Hexagonal Fr2RbSb from first principles

The starting structure is a guess, made by putting other elements into another crystal's structure, with its cell estimated from like compounds, by learned potentials and a fit to DFT's volumes.

Method
The geometry is from HSE06 (our DFT code, 480 eV cutoff) under symmetry constraints. Values from r2SCAN (our DFT code), the machine-learned potential PET-MAD-S 1.6 and r2SCAN+D3(BJ) (our DFT code) follow a separate relaxation.

Computing times, on virtual CPUs of a shared AMD EPYC server
Method | k-points | One run
HSE06 (our DFT code) | 7×7×4 | 72 s on 16 CPUs
HSE06 (VASP) | 3×3×2 | not given
r2SCAN (our DFT code) | 7×7×4 | 78 s on 1 CPU
r2SCAN+D3(BJ) (our DFT code) | 7×7×4 | 70 s on 1 CPU
mBEEF (VASP) | 7×7×4 | not given
HISS (our DFT code) | 4×4×2 | 45 s on 4 CPUs
PET-MAD-S 1.6 | n/a | under 1 s on 1 CPU
One run is the wall time to compute the 8-atom cell from scratch, at fixed geometry with those k-points, plus any analysis of its bands, orbitals and charges, which differs between methods. Semilocal runs correct the energies, forces and stresses of HSE06 (VASP) for a coarse k-mesh, and a single run's time leaves them out.

Spin-orbit coupling is left out of the properties listed below, though the crystal holds Sb.

Structure
Hexagonal, P63/mmc (No. 194), with a = 6.487 Å, c = 12.265 Å
Rb 2b (0, 0, 1/4)
Sb 2c (1/3, 2/3, 1/4)
Fr 4f (2/3, 1/3, 0.0837)

Properties
Band gap (eV): HSE06 gives 0.29, r2SCAN gives 0.14, r2SCAN+D3(BJ) gives 0.16
Formation energy (eV/atom): HSE06 gives −0.376, r2SCAN gives −0.492, PET-MAD-S 1.6 gives −0.464, r2SCAN+D3(BJ) gives −0.501
Volume per atom (Å³): HSE06 gives 55.86, r2SCAN gives 55.63, PET-MAD-S 1.6 gives 53.33, r2SCAN+D3(BJ) gives 54.07
Bulk modulus (GPa): PET-MAD-S 1.6 gives 13
Shear modulus (GPa): PET-MAD-S 1.6 gives 5
Debye temperature from elasticity (K): PET-MAD-S 1.6 gives 89
Highest phonon at Γ (cm⁻¹): PET-MAD-S 1.6 gives 88

Stability
At 0 K, PBEsol in our DFT code finds no imaginary vibration at the zone centre.